Relaxed structures from a DFT study of Ge on C's site at the single Shockley stacking fault (3,1) on (0001) in SiC (P63mc); 4H polytype

They can include metastable forms, forms that only their symmetry keeps from distorting, and reference structures, such as a clean host or a free molecule. Many lattices were held, and may come from another functional. Learned potentials proposed many of the starting structures, and made any amorphous part.

A periodic cell with the fault and a point defect at one site (143 C, 1 Ge and 144 Si atoms), relaxed in r2SCAN:
288
Lattice="9.2277 -5.3276 0 0 10.6552 0 -1.538 -0.8879 30.2142" pbc="T T T"
Si 4.614 -2.665 0.004
Si 7.69 -2.665 0.004
Si 0.001 -0.001 0.004
Si 3.077 -0.001 0.004
Si 6.152 -0.001 0.004
Si 1.539 2.663 0.004
Si 4.614 2.663 0.004
Si 7.69 2.663 0.004
Si 0 5.327 0.004
Si 3.077 5.327 0.004
Si 6.153 5.327 0.004
Si 1.539 7.991 0.004
C 4.614 -2.665 1.894
C 7.69 -2.665 1.894
C 0 -0.001 1.894
C 3.076 -0.001 1.895
C 6.152 -0.001 1.894
C 1.538 2.663 1.895
C 4.614 2.663 1.894
C 7.69 2.663 1.894
C 0 5.327 1.894
C 3.076 5.326 1.894
C 6.152 5.327 1.894
C 1.538 7.99 1.894
Si 7.69 -4.441 2.515
Si 3.076 -1.777 2.515
Si 6.151 -1.777 2.515
Si 1.538 0.887 2.516
Si 4.614 0.887 2.515
Si 7.689 0.887 2.515
Si 0 3.551 2.515
Si 3.076 3.551 2.515
Si 6.152 3.551 2.515
Si 1.538 6.214 2.515
Si 4.614 6.214 2.515
Si 0 8.879 2.515
C 7.688 -4.441 4.399
C 3.074 -1.778 4.399
C 6.15 -1.777 4.399
C 1.536 0.886 4.4
C 4.612 0.886 4.4
C 7.688 0.886 4.399
C -0.002 3.55 4.399
C 3.074 3.55 4.4
C 6.15 3.55 4.399
C 1.537 6.214 4.399
C 4.612 6.214 4.399
C -0.001 8.878 4.399
Si 6.15 -3.553 5.026
Si 1.536 -0.89 5.028
Si 4.612 -0.89 5.028
Si 7.688 -0.889 5.027
Si -0.002 1.774 5.028
Si 3.074 1.774 5.028
Si 6.15 1.774 5.028
Si 1.536 4.438 5.028
Si 4.612 4.438 5.028
Si 7.688 4.438 5.028
Si -0.002 7.102 5.026
Si 3.074 7.102 5.027
C 6.15 -3.553 6.915
C 1.536 -0.89 6.919
C 4.612 -0.89 6.919
C 7.687 -0.889 6.918
C -0.003 1.774 6.919
C 3.074 1.774 6.919
C 6.151 1.774 6.919
C 1.536 4.438 6.919
C 4.612 4.438 6.919
C 7.688 4.438 6.918
C -0.002 7.102 6.915
C 3.074 7.101 6.918
Si 7.686 -4.441 7.538
Si 3.074 -1.779 7.54
Si 6.15 -1.779 7.538
Si 1.536 0.886 7.539
Si 4.613 0.886 7.539
Si 7.69 0.887 7.538
Si -0.003 3.551 7.54
Si 3.074 3.551 7.539
Si 6.151 3.551 7.54
Si 1.535 6.215 7.538
Si 4.614 6.215 7.538
Si -0.002 8.876 7.538
C 7.685 -4.44 9.422
C 3.075 -1.779 9.425
C 6.152 -1.781 9.422
C 1.534 0.885 9.424
C 4.615 0.885 9.424
C 7.693 0.887 9.422
C -0.003 3.552 9.425
C 3.075 3.554 9.424
C 6.152 3.552 9.425
C 1.534 6.217 9.422
C 4.615 6.218 9.422
C -0.002 8.875 9.422
Si -0.01 -0.006 10.044
Si 3.075 -0.004 10.049
Si 6.16 -0.006 10.044
Si 1.535 2.664 10.049
Si 4.615 2.664 10.049
Si 3.075 5.337 10.044
Si 4.614 -2.663 10.057
Si 7.69 -2.666 10.057
Si 7.688 2.661 10.057
Si 0.001 5.327 10.057
Si 6.149 5.327 10.057
Si 1.536 7.992 10.057
C -0.018 -0.011 11.926
C 3.076 -0.002 11.939
C 6.171 -0.011 11.926
C 1.537 2.665 11.939
C 4.616 2.665 11.939
C 3.077 5.349 11.926
C 4.616 -2.66 11.952
C 7.693 -2.667 11.952
C 7.688 2.66 11.952
C 0.005 5.327 11.952
C 6.148 5.327 11.952
C 1.536 7.995 11.952
Si 1.513 0.873 12.531
Si 4.64 0.873 12.531
Si 3.077 3.581 12.531
Si 7.687 -4.443 12.574
Si 3.076 -1.774 12.576
Si 6.157 -1.777 12.574
Si 7.694 0.884 12.574
Si 0.002 3.551 12.576
Si 6.151 3.551 12.576
Si 1.54 6.22 12.574
Si 4.613 6.22 12.574
Si -0.005 8.878 12.574
C 1.498 0.865 14.397
C 4.656 0.865 14.397
C 3.077 3.599 14.397
C 7.688 -4.442 14.465
C 3.077 -1.775 14.47
C 6.158 -1.777 14.466
C 7.695 0.885 14.466
C 0.002 3.552 14.47
C 6.153 3.552 14.47
C 1.54 6.221 14.466
C 4.614 6.221 14.466
C -0.003 8.879 14.466
Si 3.077 1.776 14.81
Si 6.153 -3.551 15.094
Si 1.537 -0.894 15.093
Si 4.618 -0.894 15.093
Si 7.69 -0.887 15.101
Si -0.005 1.777 15.093
Si 6.16 1.777 15.092
Si 1.536 4.446 15.093
Si 4.619 4.446 15.092
Si 7.692 4.441 15.101
Si 0.001 7.104 15.094
Si 3.077 7.103 15.101
C 6.153 -3.551 16.983
C 1.502 -0.954 16.993
C 4.652 -0.954 16.993
C 7.684 -0.883 16.996
C -0.075 1.778 16.993
Ge 3.077 1.776 16.972
C 6.23 1.778 16.992
C 7.699 4.445 16.996
C 1.5 4.506 16.993
C 4.655 4.506 16.992
C 0.002 7.104 16.984
C 3.077 7.096 16.996
Si 4.631 -2.703 17.624
Si 7.649 -2.657 17.624
Si 0.003 0.002 17.635
Si 6.152 0.001 17.635
Si 7.734 2.671 17.624
Si 3.078 5.326 17.635
Si -0.024 5.362 17.624
Si 6.18 5.362 17.624
Si 1.523 7.953 17.624
Si 3.077 -0.255 17.715
Si 1.319 2.792 17.715
Si 4.836 2.792 17.715
C 4.618 -2.673 19.525
C 7.682 -2.66 19.526
C 0.008 0.005 19.533
C 6.148 0.004 19.533
C 7.702 2.668 19.526
C -0.006 5.335 19.526
C 3.078 5.321 19.533
C 6.162 5.335 19.526
C 1.538 7.982 19.525
C 3.078 -0.048 19.583
C 1.498 2.689 19.583
C 4.658 2.689 19.583
Si 3.078 1.776 20.132
Si 6.154 -3.551 20.162
Si 1.53 -0.904 20.183
Si 4.625 -0.904 20.183
Si 7.688 -0.885 20.158
Si -0.018 1.777 20.183
Si 6.174 1.777 20.182
Si 7.695 4.443 20.158
Si 1.53 4.457 20.183
Si 4.626 4.457 20.182
Si 0.002 7.104 20.162
Si 3.078 7.1 20.158
C 3.078 1.776 22.038
C 6.154 -3.551 22.055
C 1.531 -0.892 22.067
C 4.624 -0.893 22.067
C 7.694 -0.889 22.054
C -0.007 1.771 22.067
C 6.162 1.771 22.067
C 1.54 4.45 22.067
C 4.616 4.45 22.067
C 7.689 4.439 22.054
C 0.002 7.104 22.055
C 3.078 7.107 22.054
Si 4.617 -2.666 22.683
Si 7.689 -2.663 22.683
Si -0.004 -0.003 22.686
Si 3.078 0 22.672
Si 6.159 -0.003 22.686
Si 1.54 2.664 22.673
Si 4.616 2.664 22.673
Si 7.694 2.664 22.683
Si 0 5.33 22.683
Si 3.078 5.334 22.686
Si 6.155 5.33 22.683
Si 1.539 7.989 22.683
C 4.615 -2.666 24.567
C 7.69 -2.663 24.567
C 0 -0.001 24.569
C 3.077 0.001 24.56
C 6.155 -0.001 24.569
C 1.54 2.663 24.56
C 4.615 2.663 24.56
C 7.693 2.665 24.567
C 0 5.329 24.567
C 3.077 5.33 24.569
C 6.155 5.329 24.567
C 1.539 7.99 24.567
Si 7.691 -4.439 25.196
Si 3.077 -1.776 25.192
Si 6.153 -1.776 25.196
Si 1.54 0.888 25.191
Si 4.615 0.888 25.191
Si 7.691 0.889 25.196
Si 0.002 3.552 25.192
Si 3.077 3.552 25.191
Si 6.153 3.552 25.192
Si 1.539 6.215 25.196
Si 4.616 6.215 25.196
Si 0.002 8.879 25.196
C 7.691 -4.44 27.086
C 3.077 -1.776 27.083
C 6.153 -1.776 27.086
C 1.539 0.888 27.083
C 4.615 0.888 27.083
C 7.691 0.888 27.086
C 0.002 3.551 27.083
C 3.077 3.551 27.083
C 6.153 3.551 27.083
C 1.539 6.215 27.086
C 4.615 6.215 27.086
C 0.001 8.879 27.086
Si 4.615 -2.664 27.706
Si 7.691 -2.664 27.706
Si 0.002 0 27.706
Si 3.077 0 27.704
Si 6.153 0 27.706
Si 1.539 2.663 27.704
Si 4.615 2.663 27.704
Si 7.691 2.664 27.706
Si 0.001 5.327 27.706
Si 3.077 5.327 27.706
Si 6.153 5.327 27.706
Si 1.539 7.991 27.706
C 4.614 -2.664 29.59
C 7.691 -2.664 29.59
C 0.001 -0.001 29.59
C 3.077 -0.001 29.589
C 6.152 0 29.59
C 1.539 2.663 29.589
C 4.615 2.663 29.589
C 7.69 2.663 29.59
C 0.001 5.327 29.59
C 3.077 5.327 29.59
C 6.153 5.327 29.59
C 1.539 7.991 29.59

A periodic cell with the fault and a point defect at one site (143 C, 1 Ge and 144 Si atoms), relaxed in r2SCAN:
288
Lattice="9.2277 -5.3276 0 0 10.6552 0 -1.538 -0.8879 30.2142" pbc="T T T"
Si 4.614 -2.664 -0.001
Si 7.691 -2.664 -0.002
Si 0.001 0 -0.001
Si 3.077 0 -0.001
Si 6.153 0 -0.002
Si 1.539 2.664 -0.001
Si 4.615 2.664 -0.002
Si 7.691 2.664 -0.002
Si 0.001 5.327 -0.002
Si 3.077 5.327 -0.002
Si 6.153 5.328 -0.002
Si 1.539 7.992 -0.002
C 4.614 -2.664 1.889
C 7.69 -2.664 1.889
C 0 0 1.89
C 3.076 0 1.89
C 6.152 0 1.889
C 1.538 2.664 1.89
C 4.614 2.663 1.889
C 7.69 2.663 1.889
C 0 5.327 1.889
C 3.076 5.327 1.889
C 6.152 5.328 1.889
C 1.538 7.991 1.889
Si 7.69 -4.44 2.51
Si 3.076 -1.777 2.51
Si 6.152 -1.776 2.509
Si 1.538 0.888 2.51
Si 4.614 0.888 2.51
Si 7.69 0.887 2.509
Si 0 3.551 2.51
Si 3.076 3.551 2.51
Si 6.152 3.552 2.509
Si 1.538 6.215 2.509
Si 4.614 6.215 2.509
Si 0 8.879 2.51
C 7.688 -4.44 4.395
C 3.075 -1.778 4.395
C 6.15 -1.777 4.393
C 1.537 0.887 4.394
C 4.614 0.887 4.395
C 7.689 0.887 4.393
C -0.002 3.551 4.395
C 3.076 3.551 4.395
C 6.152 3.551 4.393
C 1.537 6.213 4.393
C 4.613 6.214 4.393
C -0.001 8.877 4.395
Si 6.149 -3.552 5.022
Si 1.537 -0.89 5.022
Si 4.613 -0.889 5.023
Si 7.686 -0.888 5.022
Si -0.002 1.775 5.022
Si 3.075 1.775 5.022
Si 6.152 1.776 5.022
Si 1.537 4.438 5.023
Si 4.615 4.439 5.022
Si 7.688 4.438 5.023
Si -0.001 7.1 5.022
Si 3.074 7.1 5.022
C 6.147 -3.55 6.912
C 1.537 -0.891 6.913
C 4.612 -0.889 6.914
C 7.684 -0.888 6.912
C -0.003 1.775 6.913
C 3.076 1.775 6.913
C 6.154 1.777 6.911
C 1.536 4.438 6.914
C 4.617 4.44 6.912
C 7.689 4.438 6.914
C -0.001 7.097 6.912
C 3.074 7.097 6.912
Si 7.683 -4.438 7.529
Si 3.075 -1.784 7.53
Si 6.149 -1.776 7.539
Si 1.537 0.886 7.533
Si 4.618 0.89 7.529
Si 7.688 0.887 7.538
Si -0.007 3.554 7.53
Si 3.08 3.554 7.529
Si 6.152 3.551 7.539
Si 1.537 6.212 7.539
Si 4.613 6.214 7.538
Si -0.001 8.871 7.529
C 7.677 -4.436 9.41
C 3.077 -1.789 9.41
C 6.15 -1.777 9.428
C 1.537 0.887 9.423
C 4.625 0.892 9.409
C 7.689 0.887 9.426
C -0.011 3.559 9.41
C 3.085 3.559 9.41
C 6.152 3.551 9.427
C 1.537 6.214 9.427
C 4.613 6.215 9.426
C -0.002 8.866 9.41
Si -0.027 -0.016 10.016
Si 3.102 -0.016 10.015
Si 1.537 2.693 10.016
Si 4.615 -2.667 10.058
Si 7.689 -2.665 10.054
Si 6.154 -0.001 10.058
Si 4.614 2.663 10.054
Si 7.688 2.66 10.058
Si -0.002 5.33 10.058
Si 3.077 5.329 10.058
Si 6.148 5.326 10.058
Si 1.538 7.99 10.054
C -0.04 -0.024 11.888
C 3.116 -0.023 11.888
C 1.538 2.709 11.888
C 4.616 -2.667 11.955
C 7.69 -2.664 11.954
C 6.156 -0.001 11.954
C 4.614 2.664 11.954
C 7.688 2.66 11.954
C -0.001 5.331 11.954
C 3.078 5.331 11.954
C 6.148 5.326 11.954
C 1.538 7.99 11.954
Si 1.538 0.887 12.298
Si 7.683 -4.438 12.579
Si 3.077 -1.783 12.579
Si 6.15 -1.775 12.584
Si 4.621 0.89 12.579
Si 7.69 0.887 12.584
Si -0.005 3.556 12.579
Si 3.081 3.556 12.579
Si 6.154 3.552 12.584
Si 1.538 6.213 12.584
Si 4.614 6.215 12.584
Si -0.001 8.872 12.579
C 7.614 -4.437 14.478
C 3.112 -1.844 14.478
C 6.145 -1.772 14.477
Ge 1.539 0.888 14.465
C 4.691 0.891 14.478
C 7.691 0.888 14.475
C -0.041 3.616 14.478
C 3.118 3.617 14.478
C 6.16 3.556 14.477
C 1.539 6.207 14.477
C 4.615 6.216 14.475
C -0.035 8.811 14.478
Si 6.112 -3.543 15.107
Si 4.614 -0.887 15.11
Si 7.662 -0.857 15.107
Si 6.194 1.785 15.107
Si 1.538 4.439 15.11
Si 7.691 4.44 15.11
Si 4.643 4.471 15.107
Si -0.012 7.063 15.107
Si 3.089 7.063 15.107
Si 1.539 -1.142 15.2
Si -0.219 1.902 15.2
Si 3.297 1.903 15.2
C 6.144 -3.545 17.004
C 4.612 -0.886 17.001
C 7.68 -0.884 17.004
C 6.162 1.784 17.004
C 1.539 4.436 17.001
C 4.626 4.444 17.004
C 7.694 4.441 17.001
C 0.003 7.092 17.004
C 3.075 7.092 17.004
C 1.539 -0.936 17.065
C -0.041 1.8 17.065
C 3.119 1.8 17.066
Si 4.607 -2.665 17.636
Si -0.002 -0.002 17.639
Si 3.081 -0.002 17.639
Si 6.15 0.008 17.636
Si 1.539 2.668 17.639
Si 7.7 2.663 17.636
Si -0.004 5.321 17.636
Si 3.082 5.321 17.636
Si 6.157 5.335 17.636
Si 7.663 -2.648 17.674
Si 4.643 2.68 17.674
Si 1.539 7.959 17.673
C 4.61 -2.664 19.531
C 0.002 0 19.532
C 3.077 0 19.532
C 6.15 0.005 19.531
C 1.539 2.664 19.532
C 7.697 2.664 19.531
C -0.002 5.323 19.531
C 3.079 5.323 19.531
C 6.156 5.332 19.531
C 7.676 -2.656 19.553
C 4.63 2.673 19.553
C 1.539 7.974 19.553
Si 6.146 -3.55 20.167
Si 1.54 -0.892 20.159
Si 4.614 -0.887 20.16
Si 7.685 -0.884 20.167
Si -0.002 1.778 20.159
Si 3.081 1.778 20.159
Si 6.16 1.778 20.167
Si 1.539 4.438 20.16
Si 4.62 4.445 20.167
Si 7.693 4.441 20.16
Si 0 7.096 20.167
Si 3.078 7.097 20.167
C 6.15 -3.553 22.056
C 1.539 -0.889 22.051
C 4.615 -0.889 22.052
C 7.69 -0.886 22.056
C 0 1.776 22.051
C 3.078 1.776 22.051
C 6.155 1.775 22.056
C 1.539 4.44 22.052
C 4.616 4.442 22.056
C 7.69 4.439 22.052
C -0.001 7.101 22.056
C 3.079 7.101 22.056
Si 4.614 -2.664 22.677
Si 7.69 -2.664 22.674
Si 0.001 0 22.673
Si 3.077 0 22.673
Si 6.152 0 22.677
Si 1.539 2.663 22.673
Si 4.616 2.664 22.674
Si 7.691 2.664 22.677
Si 0 5.327 22.677
Si 3.077 5.327 22.677
Si 6.153 5.328 22.677
Si 1.539 7.99 22.674
C 4.615 -2.664 24.561
C 7.69 -2.664 24.559
C 0.001 0 24.558
C 3.077 0 24.558
C 6.152 0 24.561
C 1.539 2.664 24.559
C 4.615 2.664 24.559
C 7.691 2.664 24.561
C 0.001 5.327 24.561
C 3.077 5.327 24.561
C 6.153 5.328 24.561
C 1.539 7.991 24.559
Si 7.691 -4.44 25.188
Si 3.077 -1.776 25.188
Si 6.153 -1.776 25.189
Si 1.539 0.888 25.187
Si 4.615 0.888 25.188
Si 7.691 0.888 25.189
Si 0.001 3.551 25.188
Si 3.077 3.551 25.188
Si 6.153 3.552 25.189
Si 1.539 6.215 25.189
Si 4.615 6.215 25.189
Si 0.001 8.88 25.188
C 7.691 -4.44 27.079
C 3.077 -1.776 27.079
C 6.153 -1.776 27.079
C 1.539 0.888 27.078
C 4.615 0.888 27.079
C 7.691 0.888 27.079
C 0.001 3.552 27.079
C 3.077 3.552 27.079
C 6.153 3.552 27.079
C 1.539 6.216 27.079
C 4.615 6.216 27.079
C 0.001 8.88 27.079
Si 4.615 -2.664 27.7
Si 7.691 -2.664 27.7
Si 0.001 0 27.7
Si 3.077 0 27.7
Si 6.153 0 27.7
Si 1.539 2.664 27.7
Si 4.615 2.664 27.7
Si 7.691 2.664 27.7
Si 0.001 5.328 27.7
Si 3.077 5.328 27.7
Si 6.153 5.328 27.7
Si 1.539 7.992 27.7
C 4.615 -2.664 29.585
C 7.691 -2.664 29.584
C 0.001 0 29.585
C 3.077 0 29.584
C 6.153 0 29.585
C 1.539 2.664 29.585
C 4.615 2.664 29.584
C 7.691 2.664 29.585
C 0.001 5.328 29.585
C 3.077 5.328 29.585
C 6.153 5.328 29.585
C 1.539 7.992 29.584

A periodic cell with the fault and a point defect at one site (143 C, 1 Ge and 144 Si atoms), relaxed in r2SCAN:
288
Lattice="9.2277 -5.3276 0 0 10.6552 0 -1.538 -0.8879 30.2142" pbc="T T T"
Si 4.614 -2.664 0.011
Si 7.69 -2.664 0.009
Si 0 -0.001 0.008
Si 3.076 -0.001 0.008
Si 6.152 0 0.01
Si 1.538 2.663 0.009
Si 4.614 2.663 0.009
Si 7.691 2.663 0.011
Si 0 5.326 0.011
Si 3.076 5.326 0.01
Si 6.152 5.327 0.011
Si 1.538 7.99 0.009
C 4.614 -2.665 1.9
C 7.69 -2.665 1.9
C 0 -0.001 1.899
C 3.076 -0.001 1.899
C 6.152 0 1.9
C 1.538 2.663 1.899
C 4.614 2.663 1.9
C 7.691 2.663 1.9
C 0 5.326 1.9
C 3.077 5.326 1.9
C 6.152 5.327 1.9
C 1.539 7.991 1.9
Si 7.69 -4.44 2.521
Si 3.076 -1.776 2.521
Si 6.152 -1.776 2.521
Si 1.538 0.887 2.52
Si 4.614 0.887 2.521
Si 7.69 0.887 2.521
Si 0 3.551 2.521
Si 3.076 3.551 2.521
Si 6.152 3.551 2.521
Si 1.538 6.214 2.521
Si 4.614 6.215 2.521
Si 0.001 8.879 2.521
C 7.69 -4.441 4.405
C 3.076 -1.777 4.405
C 6.152 -1.777 4.404
C 1.538 0.887 4.405
C 4.614 0.887 4.405
C 7.69 0.887 4.405
C 0 3.551 4.405
C 3.076 3.551 4.405
C 6.152 3.551 4.405
C 1.538 6.215 4.405
C 4.614 6.214 4.405
C 0 8.879 4.405
Si 6.152 -3.553 5.033
Si 1.538 -0.889 5.033
Si 4.614 -0.889 5.033
Si 7.69 -0.889 5.033
Si 0 1.775 5.033
Si 3.076 1.775 5.033
Si 6.152 1.775 5.033
Si 1.538 4.439 5.033
Si 4.614 4.438 5.033
Si 7.69 4.438 5.033
Si 0 7.103 5.033
Si 3.076 7.103 5.033
C 6.151 -3.553 6.923
C 1.538 -0.889 6.923
C 4.614 -0.889 6.923
C 7.689 -0.889 6.923
C 0 1.775 6.923
C 3.076 1.775 6.923
C 6.151 1.774 6.923
C 1.538 4.439 6.923
C 4.613 4.438 6.923
C 7.689 4.438 6.923
C 0 7.102 6.923
C 3.076 7.102 6.923
Si 7.689 -4.441 7.544
Si 3.076 -1.777 7.544
Si 6.152 -1.777 7.544
Si 1.538 0.887 7.545
Si 4.614 0.886 7.544
Si 7.689 0.887 7.544
Si 0 3.551 7.544
Si 3.075 3.551 7.544
Si 6.151 3.55 7.544
Si 1.538 6.214 7.544
Si 4.613 6.214 7.544
Si 0 8.878 7.544
C 7.69 -4.44 9.428
C 3.078 -1.778 9.428
C 6.153 -1.776 9.428
C 1.539 0.887 9.429
C 4.615 0.886 9.428
C 7.689 0.887 9.428
C 6.151 3.55 9.429
C 0 3.553 9.429
C 3.076 3.552 9.428
C 1.54 6.215 9.428
C 4.614 6.213 9.428
C 0.001 8.878 9.428
Si 4.618 -2.667 10.056
Si 7.69 -2.663 10.056
Si 0.001 -0.001 10.056
Si 3.078 -0.002 10.056
Si 6.152 -0.001 10.06
Si 1.539 2.664 10.056
Si 4.611 2.661 10.056
Si 7.689 2.662 10.056
Si 0.001 5.33 10.056
Si 3.077 5.327 10.06
Si 6.151 5.326 10.056
Si 1.54 7.99 10.056
C 4.623 -2.668 11.945
C 7.692 -2.662 11.946
C 0.001 0 11.946
C 3.079 -0.003 11.946
C 1.538 2.666 11.946
C 4.608 2.659 11.945
C 7.688 2.663 11.946
C 0.002 5.336 11.945
C 6.152 5.325 11.946
C 1.542 7.991 11.946
C 6.153 0 11.954
C 3.078 5.327 11.954
Si 7.689 -4.439 12.564
Si 3.087 -1.782 12.56
Si 6.156 -1.777 12.575
Si 1.541 0.889 12.564
Si 4.613 0.886 12.575
Si 7.691 0.891 12.575
Si 3.074 3.55 12.575
Si 6.144 3.546 12.56
Si 0.001 3.562 12.56
Si 1.54 6.218 12.575
Si 4.618 6.214 12.575
Si 0.002 8.877 12.564
C 7.69 -4.439 14.447
C 3.097 -1.787 14.437
C 1.541 0.889 14.447
C 6.135 3.541 14.437
C 0.002 3.573 14.437
C 0.002 8.878 14.447
C 6.159 -1.777 14.465
C 4.611 0.884 14.465
C 7.691 0.894 14.465
C 3.072 3.55 14.465
C 1.542 6.221 14.465
C 4.62 6.212 14.465
Si 1.565 -0.902 15.042
Si 0.001 1.804 15.042
Si 7.667 4.425 15.041
Si 6.158 -3.554 15.092
Si 4.62 -0.893 15.087
Si 7.694 -0.882 15.087
Si 3.073 1.773 15.092
Si 6.147 1.775 15.088
Si 1.537 4.446 15.087
Si 4.612 4.434 15.088
Si 0.002 7.108 15.092
Si 3.085 7.103 15.088
C 1.578 -0.911 16.905
C 0.001 1.821 16.905
C 7.652 4.417 16.905
C 6.16 -3.556 16.989
C 4.62 -0.894 16.978
C 7.694 -0.88 16.978
C 3.07 1.772 16.989
C 6.145 1.774 16.978
C 1.536 4.447 16.978
C 4.61 4.433 16.978
C 0.002 7.112 16.989
C 3.086 7.102 16.978
Si 0.001 0 17.327
Si 4.622 -2.668 17.619
Si 7.696 -2.654 17.61
Si 3.082 -0.009 17.61
Si 6.153 0 17.611
Si 1.533 2.673 17.61
Si 4.608 2.66 17.619
Si 7.68 2.663 17.61
Si 0.001 5.335 17.619
Si 3.077 5.327 17.611
Si 6.148 5.318 17.61
Si 1.55 7.991 17.61
C 4.626 -2.671 19.519
C 7.66 -2.594 19.515
Ge 0 -0.001 19.5
C 3.152 -0.009 19.515
C 6.152 0 19.506
C 7.645 2.602 19.515
C 1.569 2.734 19.515
C 4.602 2.657 19.519
C 0.001 5.34 19.519
C 3.076 5.327 19.506
C 6.076 5.318 19.515
C 1.585 7.929 19.515
Si 4.658 -0.897 20.147
Si 7.676 -0.846 20.147
Si 6.122 1.742 20.147
Si 4.57 4.43 20.147
Si 1.553 4.482 20.147
Si 3.106 7.07 20.147
Si 6.16 -3.557 20.153
Si 1.759 -1.016 20.243
Si 3.068 1.771 20.153
Si 0 2.03 20.243
Si 7.47 4.312 20.243
Si 0.001 7.112 20.153
C 4.625 -0.892 22.048
C 7.687 -0.877 22.048
C 6.143 1.767 22.048
C 4.603 4.435 22.048
C 1.54 4.45 22.049
C 3.084 7.095 22.048
C 6.159 -3.557 22.054
C 1.58 -0.913 22.109
C -0.001 1.824 22.109
C 3.068 1.771 22.054
C 7.648 4.414 22.109
C 0 7.112 22.054
Si 4.619 -2.667 22.675
Si 7.68 -2.646 22.7
Si 0 -0.001 22.655
Si 3.096 -0.002 22.7
Si 6.152 -0.001 22.682
Si 7.678 2.646 22.7
Si 1.547 2.681 22.7
Si 4.609 2.66 22.675
Si -0.001 5.332 22.675
Si 3.076 5.327 22.682
Si 6.131 5.325 22.7
Si 1.549 7.973 22.7
C 4.613 -2.664 24.564
C 7.681 -2.659 24.579
C -0.001 -0.001 24.553
C 3.085 0.002 24.579
C 6.151 -0.001 24.569
C 1.545 2.669 24.579
C 4.614 2.663 24.564
C 7.687 2.653 24.579
C -0.001 5.326 24.564
C 3.075 5.327 24.569
C 6.142 5.33 24.579
C 1.539 7.981 24.579
Si 7.688 -4.44 25.194
Si 3.077 -1.778 25.199
Si 6.146 -1.775 25.203
Si 1.539 0.888 25.193
Si 4.618 0.89 25.203
Si 7.69 0.881 25.203
Si 6.15 3.55 25.199
Si -0.001 3.553 25.199
Si 3.081 3.553 25.203
Si 1.537 6.209 25.203
Si 4.609 6.218 25.203
Si 0 8.877 25.194
C 7.69 -4.441 27.086
C 3.076 -1.777 27.09
C 6.149 -1.776 27.093
C 1.537 0.887 27.086
C 4.616 0.889 27.092
C 7.69 0.884 27.093
C 0 3.551 27.09
C 3.079 3.552 27.093
C 6.152 3.551 27.09
C 1.537 6.212 27.093
C 4.612 6.217 27.093
C 0 8.879 27.086
Si 4.613 -2.664 27.714
Si 7.689 -2.665 27.71
Si 0 -0.001 27.709
Si 3.076 0 27.709
Si 6.152 -0.001 27.714
Si 1.539 2.663 27.71
Si 4.615 2.664 27.714
Si 7.69 2.662 27.71
Si 0 5.325 27.714
Si 3.076 5.327 27.714
Si 6.152 5.327 27.71
Si 1.537 7.99 27.709
C 4.613 -2.664 29.597
C 7.69 -2.665 29.595
C 0 -0.001 29.593
C 3.076 0 29.594
C 6.152 -0.001 29.597
C 1.538 2.663 29.595
C 4.615 2.664 29.597
C 7.69 2.663 29.595
C 0 5.326 29.597
C 3.076 5.327 29.597
C 6.152 5.327 29.595
C 1.538 7.991 29.595
